Relaxed surfaces of BaCu11 (I41/amd)

Miller indices refer to the conventional cell with roughly a = 10.3 Å, c = 6.7 Å. A slab's termination, or an adsorbate's site, needn't be the most stable one. Unless it was free, the lattice is the bulk crystal's, which may come from another functional.

A (100) slab (4 Ba and 44 Cu atoms), relaxed in r2SCAN with the first 24 atoms held:
48
Lattice="6.6125 0 0 0 10.1437 0 0 0 24.6599" pbc="T T F"
Ba 6.56 0 6.377
Ba 5.012 5.072 6.377
Cu 2.48 2.536 6.672
Cu 2.48 7.608 6.672
Cu 3.215 0 6.977
Cu 1.744 5.072 6.977
Cu 4.52 2.096 7.945
Cu 0.44 2.976 7.945
Cu 0.44 7.168 7.945
Cu 4.52 8.047 7.945
Cu 2.047 1.288 8.759
Cu 2.912 3.784 8.759
Cu 2.912 6.36 8.759
Cu 2.047 8.856 8.759
Cu 4.133 0 9.186
Cu 0.827 5.072 9.186
Cu 6.157 1.284 9.619
Cu 5.415 3.788 9.619
Cu 5.415 6.356 9.619
Cu 6.157 8.86 9.619
Cu 3.762 2.103 10.438
Cu 1.198 2.969 10.438
Cu 1.198 7.175 10.438
Cu 3.762 8.04 10.438
Ba 1.662 0 11.705
Cu 4.979 0 11.718
Cu 5.786 2.536 11.736
Ba 3.297 5.072 11.705
Cu 6.593 5.072 11.718
Cu 5.786 7.608 11.736
Cu 3.755 2.081 12.992
Cu 1.204 2.991 12.992
Cu 1.204 7.153 12.992
Cu 3.755 8.063 12.992
Cu 6.188 1.227 13.835
Cu 5.383 3.844 13.835
Cu 5.383 6.299 13.835
Cu 6.188 8.916 13.835
Cu 4.109 0 14.254
Cu 0.85 5.072 14.254
Cu 2.085 1.289 14.663
Cu 2.874 3.783 14.663
Cu 2.874 6.361 14.663
Cu 2.085 8.855 14.663
Cu 4.533 2.143 15.343
Cu 0.427 2.929 15.343
Cu 0.427 7.215 15.343
Cu 4.533 8 15.343

A (100) slab (4 Ba and 44 Cu atoms), relaxed in r2SCAN with the first 24 atoms held:
48
Lattice="6.6125 0 0 0 10.1437 0 0 0 24.6599" pbc="T T F"
Cu 4.533 2.144 6.807
Cu 0.427 2.928 6.807
Cu 0.427 7.216 6.807
Cu 4.533 7.999 6.807
Cu 2.089 1.289 7.483
Cu 2.87 3.782 7.483
Cu 2.87 6.361 7.483
Cu 2.089 8.854 7.483
Cu 4.105 0 7.906
Cu 0.854 5.072 7.906
Cu 6.179 1.23 8.322
Cu 5.393 3.842 8.322
Cu 5.393 6.302 8.322
Cu 6.179 8.914 8.322
Cu 3.762 2.103 9.154
Cu 1.198 2.969 9.154
Cu 1.198 7.175 9.154
Cu 3.762 8.04 9.154
Ba 1.653 0 10.438
Cu 4.959 0 10.438
Cu 5.786 2.536 10.438
Cu 0 5.072 10.438
Ba 3.306 5.072 10.438
Cu 5.786 7.608 10.438
Cu 3.752 2.107 11.699
Cu 1.207 2.965 11.699
Cu 1.207 7.179 11.699
Cu 3.752 8.037 11.699
Cu 6.182 1.279 12.594
Cu 5.39 3.792 12.594
Cu 5.39 6.351 12.594
Cu 6.182 8.864 12.594
Cu 4.142 0 12.875
Cu 0.818 5.072 12.875
Cu 2.055 1.288 13.389
Cu 2.904 3.784 13.389
Cu 2.904 6.36 13.389
Cu 2.055 8.856 13.389
Cu 4.503 2.075 14.204
Cu 0.456 2.997 14.204
Cu 0.456 7.147 14.204
Cu 4.503 8.068 14.204
Cu 3.252 0 15.137
Cu 1.708 5.072 15.137
Cu 2.48 2.536 15.479
Cu 2.48 7.608 15.479
Ba 6.582 0 15.777
Ba 4.99 5.072 15.777

A (100) slab with H added as an adsorbate (4 Ba, 44 Cu and 1 H atoms), relaxed in r2SCAN with the first 24 atoms held:
49
Lattice="6.6125 0 0 0 10.1437 0 0 0 24.6599" pbc="T T F"
Cu 4.533 2.144 6.807
Cu 0.427 2.928 6.807
Cu 0.427 7.216 6.807
Cu 4.533 7.999 6.807
Cu 2.089 1.289 7.483
Cu 2.87 3.782 7.483
Cu 2.87 6.361 7.483
Cu 2.089 8.854 7.483
Cu 4.105 0 7.906
Cu 0.854 5.072 7.906
Cu 6.179 1.23 8.322
Cu 5.393 3.842 8.322
Cu 5.393 6.302 8.322
Cu 6.179 8.914 8.322
Cu 3.762 2.103 9.154
Cu 1.198 2.969 9.154
Cu 1.198 7.175 9.154
Cu 3.762 8.04 9.154
Ba 1.653 0 10.438
Cu 4.959 0 10.438
Cu 5.786 2.536 10.438
Cu 0 5.072 10.438
Ba 3.306 5.072 10.438
Cu 5.786 7.608 10.438
Cu 3.74 2.112 11.694
Cu 1.197 2.973 11.691
Cu 1.199 7.173 11.697
Cu 3.75 8.048 11.681
Cu 6.172 1.282 12.59
Cu 5.382 3.789 12.592
Cu 5.377 6.338 12.564
Cu 6.168 8.886 12.569
Cu 4.13 0.001 12.863
Cu 0.806 5.073 12.917
Cu 2.912 6.334 13.322
Cu 2.036 1.261 13.364
Cu 2.88 3.766 13.398
Cu 2.079 8.802 13.432
Cu 0.402 7.176 14.15
Cu 4.491 2.058 14.193
Cu 0.467 2.996 14.199
Cu 4.477 8.056 14.183
Cu 3.229 10.113 15.128
Cu 1.731 5.067 15.175
Cu 2.475 2.461 15.467
Cu 2.465 7.488 15.513
Ba 6.56 -0.001 15.753
Ba 4.953 5.058 15.762
H 2.25 6.042 16.409

A (100) slab with H added as an adsorbate (4 Ba, 44 Cu and 1 H atoms), relaxed in r2SCAN with the first 24 atoms held:
49
Lattice="6.6125 0 0 0 10.1437 0 0 0 24.6599" pbc="T T F"
Cu 4.533 2.144 6.807
Cu 0.427 2.928 6.807
Cu 0.427 7.216 6.807
Cu 4.533 7.999 6.807
Cu 2.089 1.289 7.483
Cu 2.87 3.782 7.483
Cu 2.87 6.361 7.483
Cu 2.089 8.854 7.483
Cu 4.105 0 7.906
Cu 0.854 5.072 7.906
Cu 6.179 1.23 8.322
Cu 5.393 3.842 8.322
Cu 5.393 6.302 8.322
Cu 6.179 8.914 8.322
Cu 3.762 2.103 9.154
Cu 1.198 2.969 9.154
Cu 1.198 7.175 9.154
Cu 3.762 8.04 9.154
Ba 1.653 0 10.438
Cu 4.959 0 10.438
Cu 5.786 2.536 10.438
Cu 0 5.072 10.438
Ba 3.306 5.072 10.438
Cu 5.786 7.608 10.438
Cu 3.759 2.1 11.692
Cu 1.201 2.97 11.717
Cu 1.211 7.187 11.689
Cu 3.743 8.024 11.699
Cu 6.176 1.292 12.621
Cu 5.408 3.784 12.593
Cu 5.383 6.345 12.591
Cu 6.179 8.871 12.587
Cu 4.138 0 12.864
Cu 0.82 5.082 12.855
Cu 2.932 3.809 13.347
Cu 2.054 1.298 13.376
Cu 2.885 6.357 13.407
Cu 2.052 8.867 13.379
Cu 4.47 2.086 14.21
Cu 0.439 3.003 14.235
Cu 0.453 7.151 14.19
Cu 4.488 8.08 14.19
Cu 3.226 0.024 15.131
Cu 1.678 5.081 15.14
Cu 2.469 2.525 15.497
Cu 2.47 7.625 15.472
H 1.117 3.603 15.85
Ba 4.99 5.098 15.771
Ba 6.548 10.137 15.758

A (100) slab with H added as an adsorbate (4 Ba, 44 Cu and 1 H atoms), relaxed in r2SCAN with the first 24 atoms held:
49
Lattice="6.6125 0 0 0 10.1437 0 0 0 24.6599" pbc="T T F"
Ba 6.56 0 6.377
Ba 5.012 5.072 6.377
Cu 2.48 2.536 6.672
Cu 2.48 7.608 6.672
Cu 3.215 0 6.977
Cu 1.744 5.072 6.977
Cu 4.52 2.096 7.945
Cu 0.44 2.976 7.945
Cu 0.44 7.168 7.945
Cu 4.52 8.047 7.945
Cu 2.047 1.288 8.759
Cu 2.912 3.784 8.759
Cu 2.912 6.36 8.759
Cu 2.047 8.856 8.759
Cu 4.133 0 9.186
Cu 0.827 5.072 9.186
Cu 6.157 1.284 9.619
Cu 5.415 3.788 9.619
Cu 5.415 6.356 9.619
Cu 6.157 8.86 9.619
Cu 3.762 2.103 10.438
Cu 1.198 2.969 10.438
Cu 1.198 7.175 10.438
Cu 3.762 8.04 10.438
Cu 4.973 0.011 11.698
Cu 5.786 2.537 11.729
Ba 3.304 5.075 11.705
Cu 6.598 5.063 11.699
Cu 5.786 7.608 11.73
Ba 1.654 10.141 11.706
Cu 3.751 2.084 12.989
Cu 1.209 2.986 12.989
Cu 1.175 7.153 13.003
Cu 3.785 8.064 13.003
Cu 6.182 1.24 13.834
Cu 5.387 3.832 13.835
Cu 5.368 6.273 13.789
Cu 6.204 8.943 13.79
Cu 4.11 0 14.239
Cu 0.849 5.071 14.236
Cu 2.855 6.375 14.647
Cu 2.105 8.838 14.649
Cu 2.083 1.28 14.661
Cu 2.876 3.791 14.66
Cu 4.524 2.144 15.343
Cu 0.435 2.928 15.342
Cu 0.382 7.231 15.37
Cu 4.577 7.983 15.371
H 5.781 7.59 16.408

A (100) slab with H added as an adsorbate (4 Ba, 44 Cu and 1 H atoms), relaxed in r2SCAN with the first 24 atoms held:
49
Lattice="6.6125 0 0 0 10.1437 0 0 0 24.6599" pbc="T T F"
Cu 4.533 2.144 6.807
Cu 0.427 2.928 6.807
Cu 0.427 7.216 6.807
Cu 4.533 7.999 6.807
Cu 2.089 1.289 7.483
Cu 2.87 3.782 7.483
Cu 2.87 6.361 7.483
Cu 2.089 8.854 7.483
Cu 4.105 0 7.906
Cu 0.854 5.072 7.906
Cu 6.179 1.23 8.322
Cu 5.393 3.842 8.322
Cu 5.393 6.302 8.322
Cu 6.179 8.914 8.322
Cu 3.762 2.103 9.154
Cu 1.198 2.969 9.154
Cu 1.198 7.175 9.154
Cu 3.762 8.04 9.154
Ba 1.653 0 10.438
Cu 4.959 0 10.438
Cu 5.786 2.536 10.438
Cu 0 5.072 10.438
Ba 3.306 5.072 10.438
Cu 5.786 7.608 10.438
Cu 3.764 2.095 11.688
Cu 1.213 2.965 11.684
Cu 1.213 7.179 11.684
Cu 3.764 8.049 11.688
Cu 6.198 1.271 12.585
Cu 5.407 3.803 12.571
Cu 5.407 6.341 12.571
Cu 6.198 8.873 12.585
Cu 4.157 0 12.931
Cu 0.83 5.072 12.859
Cu 2.078 1.291 13.373
Cu 2.914 3.78 13.371
Cu 2.914 6.364 13.371
Cu 2.078 8.853 13.373
Cu 4.527 2.093 14.173
Cu 0.479 2.997 14.18
Cu 0.479 7.147 14.18
Cu 4.527 8.05 14.173
Cu 1.742 5.072 15.118
Cu 3.221 0 15.196
Cu 2.504 2.577 15.464
Cu 2.504 7.567 15.464
Ba 0.028 0 15.788
Ba 5.028 5.072 15.754
H 2.757 0 16.68

A (100) slab with CH3 added as an adsorbate (4 Ba, 1 C, 44 Cu and 3 H atoms), relaxed in r2SCAN with the first 24 atoms held:
52
Lattice="6.6125 0 0 0 10.1437 0 0 0 24.6599" pbc="T T F"
Ba 6.56 0 6.377
Ba 5.012 5.072 6.377
Cu 2.48 2.536 6.672
Cu 2.48 7.608 6.672
Cu 3.215 0 6.977
Cu 1.744 5.072 6.977
Cu 4.52 2.096 7.945
Cu 0.44 2.976 7.945
Cu 0.44 7.168 7.945
Cu 4.52 8.047 7.945
Cu 2.047 1.288 8.759
Cu 2.912 3.784 8.759
Cu 2.912 6.36 8.759
Cu 2.047 8.856 8.759
Cu 4.133 0 9.186
Cu 0.827 5.072 9.186
Cu 6.157 1.284 9.619
Cu 5.415 3.788 9.619
Cu 5.415 6.356 9.619
Cu 6.157 8.86 9.619
Cu 3.762 2.103 10.438
Cu 1.198 2.969 10.438
Cu 1.198 7.175 10.438
Cu 3.762 8.04 10.438
Cu 4.974 0.008 11.694
Cu 5.786 2.536 11.727
Ba 3.3 5.074 11.705
Cu 6.599 5.063 11.694
Cu 5.785 7.608 11.721
Ba 1.66 10.142 11.707
Cu 3.753 2.085 12.989
Cu 1.204 2.991 12.99
Cu 1.165 7.152 13.01
Cu 3.791 8.063 13.006
Cu 6.178 1.243 13.83
Cu 5.393 3.832 13.83
Cu 5.377 6.274 13.773
Cu 6.194 8.944 13.771
Cu 4.108 -0.001 14.24
Cu 0.849 5.074 14.244
Cu 2.861 6.377 14.63
Cu 2.097 8.845 14.629
Cu 2.084 1.285 14.66
Cu 2.874 3.792 14.659
Cu 4.525 2.151 15.341
Cu 0.431 2.924 15.343
Cu 0.365 7.255 15.376
Cu 4.598 7.964 15.381
C 5.738 7.643 17.036
H 0.15 7.327 17.33
H 5.081 6.912 17.514
H 5.613 8.628 17.491

A (100) slab with CH3 added as an adsorbate (4 Ba, 1 C, 44 Cu and 3 H atoms), relaxed in r2SCAN with the first 24 atoms held:
52
Lattice="6.6125 0 0 0 10.1437 0 0 0 24.6599" pbc="T T F"
Cu 4.533 2.144 6.807
Cu 0.427 2.928 6.807
Cu 0.427 7.216 6.807
Cu 4.533 7.999 6.807
Cu 2.089 1.289 7.483
Cu 2.87 3.782 7.483
Cu 2.87 6.361 7.483
Cu 2.089 8.854 7.483
Cu 4.105 0 7.906
Cu 0.854 5.072 7.906
Cu 6.179 1.23 8.322
Cu 5.393 3.842 8.322
Cu 5.393 6.302 8.322
Cu 6.179 8.914 8.322
Cu 3.762 2.103 9.154
Cu 1.198 2.969 9.154
Cu 1.198 7.175 9.154
Cu 3.762 8.04 9.154
Ba 1.653 0 10.438
Cu 4.959 0 10.438
Cu 5.786 2.536 10.438
Cu 0 5.072 10.438
Ba 3.306 5.072 10.438
Cu 5.786 7.608 10.438
Cu 3.757 2.091 11.687
Cu 1.215 2.947 11.693
Cu 1.215 7.197 11.693
Cu 3.757 8.053 11.687
Cu 6.193 1.267 12.588
Cu 5.406 3.805 12.56
Cu 5.406 6.339 12.56
Cu 6.193 8.877 12.588
Cu 0.828 5.072 12.85
Cu 4.153 0 12.925
Cu 2.917 3.792 13.348
Cu 2.917 6.352 13.348
Cu 2.097 1.275 13.436
Cu 2.097 8.869 13.436
Cu 4.516 2.116 14.159
Cu 0.464 2.986 14.172
Cu 0.464 7.157 14.172
Cu 4.516 8.028 14.159
Cu 1.731 5.072 15.105
Cu 3.354 0 15.266
Cu 2.489 2.651 15.449
Cu 2.489 7.493 15.449
Ba 6.564 0 15.791
Ba 5.037 5.072 15.753
C 3.835 0 17.216
H 4.386 0.894 17.547
H 4.386 9.25 17.547
H 2.925 0 17.829

A (210) slab (8 Ba and 88 Cu atoms), relaxed in r2SCAN:
96
Lattice="6.6125 0 0 0 22.6819 0 0 0 24.8728" pbc="T T F"
Cu 2.541 20.645 8.066
Cu 5.12 4.814 8.39
Cu 3.134 16.144 8.424
Ba 0.035 0.081 8.57
Ba 1.515 11.43 8.603
Cu 2.762 4.3 8.949
Cu 4.559 2.513 9.015
Cu 0.753 5.672 9.011
Cu 1.239 8.098 8.984
Cu 3.699 13.845 9.02
Cu 5.494 15.683 9.003
Cu 0.504 19.479 8.963
Cu 0.918 17.015 9.062
Cu 5.413 7.126 9.206
Cu 2.883 18.469 9.244
Cu 0.35 3.326 9.297
Cu 3.77 8.96 9.309
Cu 1.3 14.669 9.329
Cu 4.804 11.373 9.417
Cu 4.538 20.27 9.354
Cu 3.36 22.61 9.386
Cu 2.949 6.619 9.804
Cu 5.412 17.999 9.92
Cu 2.413 2.208 10.084
Cu 5.839 13.577 10.099
Cu 6.129 9.306 10.224
Cu 2.084 20.634 10.401
Cu 0.46 7.007 11.044
Cu 4.485 1.256 11.127
Cu 2.091 8.938 11.091
Cu 1.189 18.322 11.107
Cu 6.171 20.242 11.145
Cu 1.645 4.563 11.249
Cu 3.744 12.65 11.168
Ba 4.928 4.561 11.317
Cu 0.01 15.908 11.32
Cu 0.379 2.013 11.418
Cu 4.148 10.186 11.418
Ba 3.333 15.909 11.365
Cu 2.044 0.212 11.52
Cu 4.501 7.774 11.461
Cu 6.225 11.537 11.469
Cu 1.253 13.373 11.458
Cu 3.781 19.109 11.541
Cu 4.122 21.518 11.477
Cu 2.114 11.176 12.265
Cu 6.158 22.515 12.271
Cu 2.485 6.81 12.385
Cu 5.791 18.14 12.488
Cu 2.851 2.435 12.601
Cu 5.42 13.774 12.607
Cu 0.475 5.841 13.331
Cu 5.35 2.056 13.353
Cu 0.816 3.432 13.396
Cu 4.559 11.577 13.415
Cu 2.919 13.413 13.404
Cu 1.195 17.176 13.412
Cu 3.685 0.255 13.455
Ba 0.027 9.041 13.508
Cu 0.842 14.764 13.455
Cu 3.316 9.042 13.553
Ba 1.622 20.389 13.555
Cu 4.952 20.387 13.623
Cu 1.178 1.012 13.746
Cu 2.864 4.708 13.728
Cu 0.438 12.3 13.705
Cu 4.495 6.628 13.766
Cu 5.397 16.012 13.782
Cu 3.767 17.944 13.828
Cu 5.39 4.316 14.472
Cu 2.822 15.644 14.649
Cu 5.719 0.06 14.789
Cu 2.533 11.373 14.773
Cu 2.106 6.951 14.953
Cu 6.255 18.331 15.069
Cu 0.053 2.34 15.486
Cu 1.231 4.681 15.519
Cu 4.606 10.281 15.544
Cu 1.498 13.577 15.456
Cu 6.189 6.482 15.629
Cu 0.463 15.99 15.564
Cu 3.656 21.624 15.576
Cu 2.107 17.824 15.666
Cu 4.224 7.936 15.811
Cu 3.811 5.471 15.909
Cu 2.188 9.267 15.87
Cu 0.393 11.105 15.853
Cu 4.545 16.853 15.889
Cu 4.059 19.278 15.862
Cu 6.068 20.65 15.924
Cu 1.253 22.437 15.858
Ba 3.341 2.187 16.302
Ba 4.821 13.52 16.27
Cu 6.44 8.807 16.448
Cu 1.814 20.136 16.483
Cu 5.848 4.305 16.807

A (210) slab with H added as an adsorbate (8 Ba, 88 Cu and 1 H atoms), relaxed in r2SCAN with the first 49 atoms held:
97
Lattice="6.6125 0 0 0 22.6819 0 0 0 24.8728" pbc="T T F"
Cu 2.541 20.645 6.816
Cu 5.12 4.814 7.14
Cu 3.134 16.144 7.174
Ba 0.035 0.081 7.32
Ba 1.515 11.43 7.353
Cu 2.762 4.3 7.699
Cu 1.239 8.098 7.734
Cu 0.504 19.479 7.713
Cu 4.559 2.513 7.765
Cu 0.753 5.672 7.761
Cu 3.699 13.845 7.77
Cu 5.494 15.683 7.753
Cu 0.918 17.015 7.812
Cu 0.35 3.326 8.047
Cu 5.413 7.126 7.956
Cu 2.883 18.469 7.994
Cu 3.77 8.96 8.059
Cu 1.3 14.669 8.079
Cu 4.538 20.27 8.104
Cu 3.36 22.61 8.136
Cu 4.804 11.373 8.167
Cu 2.949 6.619 8.554
Cu 5.412 17.999 8.67
Cu 2.413 2.208 8.834
Cu 5.839 13.577 8.849
Cu 6.129 9.306 8.974
Cu 2.084 20.634 9.151
Cu 0.46 7.007 9.794
Cu 2.091 8.938 9.841
Cu 4.485 1.256 9.877
Cu 3.744 12.65 9.918
Cu 1.189 18.322 9.857
Cu 6.171 20.242 9.895
Cu 1.645 4.563 9.999
Ba 4.928 4.561 10.067
Cu 0.01 15.908 10.07
Ba 3.333 15.909 10.115
Cu 0.379 2.013 10.168
Cu 4.501 7.774 10.211
Cu 4.148 10.186 10.168
Cu 6.225 11.537 10.219
Cu 1.253 13.373 10.208
Cu 4.122 21.518 10.227
Cu 2.044 0.212 10.27
Cu 3.781 19.109 10.291
Cu 2.114 11.176 11.015
Cu 6.158 22.515 11.021
Cu 2.485 6.81 11.135
Cu 5.791 18.14 11.238
Cu 2.851 2.436 11.353
Cu 5.417 13.76 11.358
Cu 5.348 2.059 12.097
Cu 0.817 3.43 12.144
Cu 0.475 5.838 12.077
Cu 2.923 13.414 12.149
Cu 3.682 0.259 12.205
Cu 4.558 11.57 12.161
Cu 0.831 14.757 12.211
Cu 1.169 17.163 12.171
Ba 0.027 9.036 12.256
Cu 3.318 9.034 12.301
Ba 1.63 20.391 12.298
Cu 4.959 20.406 12.368
Cu 1.178 1.015 12.493
Cu 2.862 4.705 12.475
Cu 4.499 6.625 12.51
Cu 0.435 12.296 12.454
Cu 5.375 15.999 12.456
Cu 3.783 17.929 12.58
Cu 5.39 4.317 13.215
Cu 2.797 15.647 13.398
Cu 5.715 0.075 13.54
Cu 2.534 11.365 13.516
Cu 2.105 6.951 13.698
Cu 6.275 18.4 13.78
Cu 0.048 2.345 14.232
Cu 1.51 13.56 14.193
Cu 1.23 4.681 14.261
Cu 4.606 10.276 14.293
Cu 0.424 16.007 14.338
Cu 3.654 21.639 14.334
Cu 6.189 6.48 14.374
Cu 2.127 17.827 14.394
Cu 4.225 7.93 14.555
Cu 2.188 9.262 14.619
Cu 0.395 11.101 14.602
Cu 4.586 16.844 14.632
Cu 4.056 19.292 14.585
Cu 1.255 22.439 14.603
Cu 3.808 5.47 14.654
Cu 6.06 20.676 14.678
Ba 4.818 13.524 15.023
Ba 3.335 2.196 15.057
Cu 6.439 8.803 15.196
Cu 1.802 20.129 15.221
H 5.788 16.061 15.462
Cu 5.846 4.311 15.552

A (210) slab with H added as an adsorbate (8 Ba, 88 Cu and 1 H atoms), relaxed in r2SCAN with the first 49 atoms held:
97
Lattice="6.6125 0 0 0 22.6819 0 0 0 24.8728" pbc="T T F"
Cu 2.541 20.645 6.816
Cu 5.12 4.814 7.14
Cu 3.134 16.144 7.174
Ba 0.035 0.081 7.32
Ba 1.515 11.43 7.353
Cu 2.762 4.3 7.699
Cu 1.239 8.098 7.734
Cu 0.504 19.479 7.713
Cu 4.559 2.513 7.765
Cu 0.753 5.672 7.761
Cu 3.699 13.845 7.77
Cu 5.494 15.683 7.753
Cu 0.918 17.015 7.812
Cu 0.35 3.326 8.047
Cu 5.413 7.126 7.956
Cu 2.883 18.469 7.994
Cu 3.77 8.96 8.059
Cu 1.3 14.669 8.079
Cu 4.538 20.27 8.104
Cu 3.36 22.61 8.136
Cu 4.804 11.373 8.167
Cu 2.949 6.619 8.554
Cu 5.412 17.999 8.67
Cu 2.413 2.208 8.834
Cu 5.839 13.577 8.849
Cu 6.129 9.306 8.974
Cu 2.084 20.634 9.151
Cu 0.46 7.007 9.794
Cu 2.091 8.938 9.841
Cu 4.485 1.256 9.877
Cu 3.744 12.65 9.918
Cu 1.189 18.322 9.857
Cu 6.171 20.242 9.895
Cu 1.645 4.563 9.999
Ba 4.928 4.561 10.067
Cu 0.01 15.908 10.07
Ba 3.333 15.909 10.115
Cu 0.379 2.013 10.168
Cu 4.501 7.774 10.211
Cu 4.148 10.186 10.168
Cu 6.225 11.537 10.219
Cu 1.253 13.373 10.208
Cu 4.122 21.518 10.227
Cu 2.044 0.212 10.27
Cu 3.781 19.109 10.291
Cu 2.114 11.176 11.015
Cu 6.158 22.515 11.021
Cu 2.485 6.81 11.135
Cu 5.791 18.14 11.238
Cu 2.853 2.433 11.355
Cu 5.413 13.78 11.375
Cu 5.351 2.053 12.099
Cu 0.818 3.427 12.145
Cu 0.475 5.836 12.076
Cu 3.685 0.252 12.204
Cu 4.558 11.576 12.167
Cu 2.901 13.395 12.172
Cu 0.861 14.768 12.165
Cu 1.178 17.162 12.183
Ba 0.025 9.037 12.253
Cu 3.314 9.041 12.298
Ba 1.619 20.382 12.303
Cu 0.445 12.313 12.444
Cu 4.955 20.388 12.37
Cu 1.178 1.012 12.493
Cu 2.862 4.705 12.475
Cu 4.497 6.624 12.511
Cu 5.439 16.034 12.541
Cu 3.772 17.961 12.562
Cu 5.391 4.312 13.216
Cu 2.883 15.656 13.307
Cu 5.722 0.058 13.539
Cu 2.522 11.384 13.537
Cu 2.1 6.948 13.699
Cu 6.288 18.306 13.86
Cu 0.053 2.338 14.233
Cu 1.465 13.591 14.234
Cu 1.228 4.677 14.26
Cu 4.589 10.276 14.293
Cu 3.663 21.625 14.326
Cu 6.186 6.477 14.372
Cu 0.512 15.957 14.368
Cu 2.128 17.828 14.398
Cu 4.217 7.929 14.554
Cu 2.179 9.263 14.615
Cu 0.369 11.083 14.575
Cu 4.531 16.867 14.626
Cu 4.075 19.283 14.6
Cu 1.26 22.432 14.601
Cu 3.809 5.469 14.654
Cu 6.081 20.646 14.666
Ba 4.833 13.527 15.019
Ba 3.341 2.188 15.052
Cu 6.429 8.795 15.194
Cu 1.824 20.129 15.232
H 0.759 14.6 15.339
Cu 5.846 4.305 15.552

A (210) slab with H added as an adsorbate (8 Ba, 88 Cu and 1 H atoms), relaxed in r2SCAN with the first 49 atoms held:
97
Lattice="6.6125 0 0 0 22.6819 0 0 0 24.8728" pbc="T T F"
Cu 2.541 20.645 6.816
Cu 5.12 4.814 7.14
Cu 3.134 16.144 7.174
Ba 0.035 0.081 7.32
Ba 1.515 11.43 7.353
Cu 2.762 4.3 7.699
Cu 1.239 8.098 7.734
Cu 0.504 19.479 7.713
Cu 4.559 2.513 7.765
Cu 0.753 5.672 7.761
Cu 3.699 13.845 7.77
Cu 5.494 15.683 7.753
Cu 0.918 17.015 7.812
Cu 0.35 3.326 8.047
Cu 5.413 7.126 7.956
Cu 2.883 18.469 7.994
Cu 3.77 8.96 8.059
Cu 1.3 14.669 8.079
Cu 4.538 20.27 8.104
Cu 3.36 22.61 8.136
Cu 4.804 11.373 8.167
Cu 2.949 6.619 8.554
Cu 5.412 17.999 8.67
Cu 2.413 2.208 8.834
Cu 5.839 13.577 8.849
Cu 6.129 9.306 8.974
Cu 2.084 20.634 9.151
Cu 0.46 7.007 9.794
Cu 2.091 8.938 9.841
Cu 4.485 1.256 9.877
Cu 3.744 12.65 9.918
Cu 1.189 18.322 9.857
Cu 6.171 20.242 9.895
Cu 1.645 4.563 9.999
Ba 4.928 4.561 10.067
Cu 0.01 15.908 10.07
Ba 3.333 15.909 10.115
Cu 0.379 2.013 10.168
Cu 4.501 7.774 10.211
Cu 4.148 10.186 10.168
Cu 6.225 11.537 10.219
Cu 1.253 13.373 10.208
Cu 4.122 21.518 10.227
Cu 2.044 0.212 10.27
Cu 3.781 19.109 10.291
Cu 2.114 11.176 11.015
Cu 6.158 22.515 11.021
Cu 2.485 6.81 11.135
Cu 5.791 18.14 11.238
Cu 2.848 2.43 11.351
Cu 5.413 13.776 11.366
Cu 5.347 2.059 12.096
Cu 0.818 3.424 12.147
Cu 0.477 5.835 12.077
Cu 2.915 13.406 12.147
Cu 3.685 0.252 12.204
Cu 4.56 11.575 12.161
Cu 0.841 14.756 12.201
Cu 1.197 17.172 12.158
Ba 0.03 9.037 12.255
Cu 3.32 9.032 12.299
Ba 1.617 20.39 12.297
Cu 0.435 12.298 12.45
Cu 4.92 20.393 12.374
Cu 1.182 1 12.5
Cu 2.864 4.701 12.474
Cu 4.501 6.62 12.509
Cu 5.41 16.018 12.522
Cu 3.752 17.931 12.559
Cu 5.398 4.309 13.219
Cu 2.823 15.63 13.391
Cu 5.716 0.056 13.531
Cu 2.535 11.367 13.519
Cu 2.108 6.947 13.696
Cu 6.307 18.326 13.87
Cu 0.065 2.321 14.239
Cu 1.497 13.565 14.199
Cu 1.233 4.676 14.26
Cu 4.606 10.276 14.291
Cu 0.468 15.973 14.306
Cu 6.192 6.476 14.373
Cu 2.114 17.813 14.417
Cu 3.689 21.624 14.35
Cu 4.226 7.928 14.552
Cu 2.189 9.26 14.618
Cu 0.395 11.099 14.598
Cu 4.559 16.834 14.618
Cu 4.068 19.24 14.582
Cu 3.815 5.468 14.653
Cu 6.04 20.637 14.656
Cu 1.191 22.476 14.66
Ba 3.351 2.193 15.039
Ba 4.822 13.512 15.015
Cu 6.438 8.801 15.194
Cu 1.788 20.099 15.23
H 2.445 21.753 15.521
Cu 5.854 4.3 15.553
